Relaxed structures: P-3m1 CaCd2Sb2(10-11) on P42/mnm TiO2(100)

2 cells of CaCd2Sb2(10-11) on 6 of TiO2(100), with [2-1-1-3] along [001]; the film is strained by +3.9% and −2.3% in the plane and −0.2% along its normal. The learned potential PET-MAD placed the film on the substrate, for up to three pairs of terminations. DFT then relaxed up to 6 Å on each side of the interface, with the rest of the substrate held and the rest of the film rigid, and the same atoms of each slab alone.

The interface (14 Ca, 28 Cd, 96 O, 28 Sb and 48 Ti atoms), relaxed in r2SCAN+rVV10:
214
Lattice="-8.8722 0 0 -2.9574 -9.175 0 0 0 56" pbc="T T F"
O -8.874 -7.46 6.736
O -5.917 -7.46 6.736
O -2.959 -7.46 6.736
O -8.874 -2.873 6.736
O -5.917 -2.873 6.736
O -2.959 -2.873 6.736
Ti -10.354 -6.964 7.711
Ti -7.397 -6.964 7.711
Ti -4.44 -6.964 7.711
Ti -7.397 -2.377 7.711
Ti -4.44 -2.377 7.711
Ti -1.482 -2.377 7.711
O -8.87 -5.762 8.493
O -5.912 -5.762 8.493
O -2.955 -5.762 8.493
O -8.87 -1.175 8.493
O -5.912 -1.175 8.493
O -2.955 -1.175 8.493
O -10.35 -8.17 9.079
O -7.392 -8.17 9.079
O -4.435 -8.17 9.079
O -7.393 -3.583 9.079
O -4.435 -3.583 9.079
O -1.478 -3.583 9.079
Ti -8.882 -4.62 9.953
Ti -5.925 -4.62 9.953
Ti -2.967 -4.62 9.953
Ti -5.924 -0.033 9.953
Ti -2.967 -0.033 9.953
Ti -0.01 -0.033 9.953
O -10.352 -5.435 10.848
O -7.394 -5.435 10.848
O -4.437 -5.435 10.848
O -7.394 -0.848 10.848
O -4.437 -0.848 10.848
O -1.479 -0.848 10.848
O -8.872 -7.725 11.361
O -5.914 -7.725 11.361
O -2.957 -7.725 11.361
O -8.872 -3.138 11.361
O -5.914 -3.138 11.361
O -2.957 -3.138 11.361
Ti -10.351 -6.881 12.266
Ti -7.394 -6.881 12.266
Ti -4.436 -6.881 12.266
Ti -7.394 -2.294 12.266
Ti -4.436 -2.294 12.266
Ti -1.479 -2.294 12.266
O -8.872 -5.983 13.164
O -5.915 -5.983 13.164
O -2.957 -5.983 13.164
O -8.872 -1.396 13.164
O -5.915 -1.396 13.164
O -2.957 -1.396 13.164
O -10.351 -8.277 13.662
O -7.394 -8.277 13.662
O -4.436 -8.277 13.662
O -7.394 -3.689 13.662
O -4.436 -3.689 13.662
O -1.479 -3.689 13.662
Ti -8.872 -4.588 14.56
Ti -5.915 -4.588 14.56
Ti -2.957 -4.588 14.56
Ti -5.915 0 14.56
Ti -2.957 0 14.56
Ti 0 0 14.56
O -10.351 -5.485 15.458
O -7.394 -5.485 15.458
O -4.436 -5.485 15.458
O -7.394 -0.898 15.458
O -4.436 -0.898 15.458
O -1.479 -0.898 15.458
O -8.872 -7.779 15.956
O -5.915 -7.779 15.956
O -2.957 -7.779 15.956
O -8.872 -3.192 15.956
O -5.915 -3.192 15.956
O -2.957 -3.192 15.956
Ti -10.351 -6.881 16.854
Ti -7.394 -6.881 16.854
Ti -4.436 -6.881 16.854
Ti -7.394 -2.294 16.854
Ti -4.436 -2.294 16.854
Ti -1.479 -2.294 16.854
O -8.872 -5.983 17.752
O -5.915 -5.983 17.752
O -2.957 -5.983 17.752
O -8.872 -1.396 17.752
O -5.915 -1.396 17.752
O -2.957 -1.396 17.752
O -10.351 -8.277 18.249
O -7.394 -8.277 18.249
O -4.436 -8.277 18.249
O -7.394 -3.689 18.249
O -4.436 -3.689 18.249
O -1.479 -3.689 18.249
Ti -8.872 -4.588 19.147
Ti -5.915 -4.588 19.147
Ti -2.957 -4.588 19.147
Ti -5.915 0 19.147
Ti -2.957 0 19.147
Ti 0 0 19.147
O -7.394 -5.459 20.051
O -4.431 -5.464 20.064
O -10.354 -5.449 20.071
O -7.387 -0.874 20.051
O -4.441 -0.868 20.065
O -1.48 -0.876 20.062
O -5.9 -7.77 20.582
O -2.954 -7.759 20.601
O -8.89 -7.747 20.57
O -8.886 -3.168 20.579
O -5.906 -3.173 20.586
O -2.95 -3.169 20.591
Ti -7.4 -6.929 21.427
Ti -4.425 -6.889 21.444
Ti -7.4 -2.291 21.416
Ti -4.428 -2.283 21.421
Ti -10.356 -6.863 21.465
Ti -1.475 -2.319 21.472
O -5.928 -5.876 22.304
O -8.853 -1.271 22.308
O -2.971 -1.282 22.345
O -8.843 -5.873 22.367
O -2.982 -5.861 22.383
O -5.909 -1.296 22.377
O -10.318 -8.068 22.925
O -7.382 -8.102 22.903
O -7.44 -3.49 22.89
O -4.42 -3.478 22.929
O -4.447 -8.066 22.992
O -1.479 -3.506 22.998
Ti -5.933 -4.559 23.525
Ti -8.879 -4.674 23.728
Ti -8.854 -0.066 23.675
Ti -2.915 -0.059 23.687
Ti -5.921 -0.04 23.695
Ti -2.986 -4.642 23.762
O -1.446 -0.797 24.578
O -10.357 -5.34 24.659
O -4.567 -5.146 24.708
O -7.387 -0.559 24.694
O -7.325 -5.052 24.76
O -4.41 -0.467 24.818
Ca -5.918 -5.247 26.637
Cd -2.192 -6.181 26.82
Cd -0.784 -1.567 26.811
Sb -4.369 -7.979 27.123
Sb -2.9 -3.425 27.1
Ca -4.315 -0.599 27.093
Sb -7.05 -2.351 27.637
Sb -8.511 -6.925 27.727
Cd -10.565 -8.821 28.489
Cd -9.106 -4.194 28.49
Cd -4.79 -7.903 29.89
Cd -3.346 -3.348 29.876
Sb -5.453 -5.2 30.592
Sb -3.957 -0.614 30.583
Ca -8.268 -6.887 30.907
Ca -6.799 -2.312 30.874
Sb -11.106 -8.569 31.313
Sb -9.638 -3.972 31.308
Cd -2.897 -5.814 31.96
Cd -1.418 -1.227 31.96
Cd -5.845 -5.093 33.413
Cd -4.367 -0.505 33.413
Sb -7.969 -6.944 34.12
Sb -6.49 -2.356 34.12
Ca -10.818 -8.642 34.465
Ca -9.339 -4.055 34.465
Sb -3.317 -5.753 34.813
Sb -1.838 -1.165 34.813
Cd -5.436 -7.6 35.519
Cd -3.958 -3.013 35.519
Cd -8.385 -6.879 36.972
Cd -6.906 -2.292 36.972
Sb -10.508 -8.73 37.678
Sb -9.029 -4.142 37.678
Ca -3.006 -5.841 38.023
Ca -1.528 -1.254 38.023
Sb -5.856 -7.539 38.371
Sb -4.378 -2.951 38.371
Cd -6.497 -4.799 39.077
Cd -5.019 -0.211 39.077
Cd -10.924 -8.665 40.53
Cd -9.445 -4.077 40.53
Sb -2.697 -5.928 41.236
Sb -1.218 -1.341 41.236
Ca -5.546 -7.627 41.582
Ca -4.067 -3.04 41.582
Sb -6.917 -4.737 41.929
Sb -5.438 -0.15 41.929
Cd -9.037 -6.585 42.635
Cd -7.558 -1.998 42.635
Cd -3.113 -5.864 44.088
Cd -1.634 -1.276 44.088
Sb -5.236 -7.715 44.794
Sb -3.757 -3.127 44.794
Ca -6.584 -4.798 45.182
Ca -5.105 -0.21 45.182
Sb -9.459 -6.478 45.458
Sb -7.981 -1.89 45.458
Cd -2.71 -8.349 46.281
Cd -1.231 -3.762 46.281
Cd -5.772 -7.546 47.563
Cd -4.293 -2.958 47.563
Sb -6.327 -4.866 48.502
Sb -4.848 -0.279 48.502
Ca -9.128 -6.56 48.562
Ca -7.65 -1.973 48.562
Sb -3.04 -8.278 49.137
Sb -1.562 -3.691 49.137
Cd -3.718 -5.539 49.249
Cd -2.24 -0.951 49.249

The strained slab of P-3m1 CaCd2Sb2(10-11) alone (14 Ca, 28 Cd and 28 Sb atoms), relaxed in r2SCAN+rVV10:
70
Lattice="-8.8722 0 0 -2.9574 -9.175 0 0 0 35.84" pbc="T T F"
Sb -4.463 -8.005 6.805
Cd -2.301 -6.152 6.786
Sb -2.983 -3.418 6.807
Cd -0.821 -1.563 6.787
Sb -8.545 -6.841 7.419
Ca -5.744 -5.138 7.399
Sb -7.067 -2.254 7.42
Ca -4.265 -0.551 7.398
Cd -10.563 -8.752 8.382
Cd -9.089 -4.163 8.38
Cd -4.759 -7.954 9.675
Cd -3.28 -3.367 9.677
Sb -5.415 -5.232 10.487
Sb -3.936 -0.645 10.487
Ca -8.278 -6.912 10.758
Ca -6.799 -2.324 10.758
Sb -11.125 -8.585 11.162
Sb -9.645 -3.998 11.162
Cd -2.875 -5.858 11.854
Cd -1.396 -1.271 11.854
Cd -5.823 -5.137 13.307
Cd -4.345 -0.549 13.307
Sb -7.947 -6.988 14.013
Sb -6.468 -2.4 14.013
Ca -10.796 -8.686 14.358
Ca -9.317 -4.099 14.358
Sb -3.295 -5.797 14.706
Sb -1.816 -1.209 14.706
Cd -5.415 -7.644 15.412
Cd -3.936 -3.057 15.412
Cd -8.363 -6.923 16.865
Cd -6.884 -2.336 16.865
Sb -10.486 -8.774 17.571
Sb -9.007 -4.186 17.571
Ca -2.985 -5.885 17.917
Ca -1.506 -1.298 17.917
Sb -5.834 -7.583 18.264
Sb -4.356 -2.995 18.264
Cd -6.475 -4.843 18.97
Cd -4.997 -0.255 18.97
Cd -10.902 -8.709 20.423
Cd -9.424 -4.122 20.423
Sb -2.675 -5.973 21.129
Sb -1.196 -1.385 21.129
Ca -5.524 -7.671 21.475
Ca -4.045 -3.084 21.475
Sb -6.895 -4.781 21.822
Sb -5.416 -0.194 21.822
Cd -9.015 -6.629 22.528
Cd -7.536 -2.042 22.528
Cd -3.091 -5.908 23.981
Cd -1.612 -1.32 23.981
Sb -5.214 -7.758 24.687
Sb -3.735 -3.171 24.687
Ca -6.562 -4.842 25.075
Ca -5.083 -0.254 25.075
Sb -9.437 -6.522 25.351
Sb -7.959 -1.934 25.351
Cd -11.56 -8.393 26.174
Cd -10.082 -3.806 26.174
Cd -5.75 -7.59 27.456
Cd -4.271 -3.002 27.456
Sb -6.305 -4.91 28.395
Sb -4.826 -0.323 28.395
Ca -9.106 -6.604 28.456
Ca -7.628 -2.017 28.456
Sb -3.018 -8.322 29.03
Sb -1.54 -3.734 29.03
Cd -3.696 -5.583 29.142
Cd -2.218 -0.995 29.142
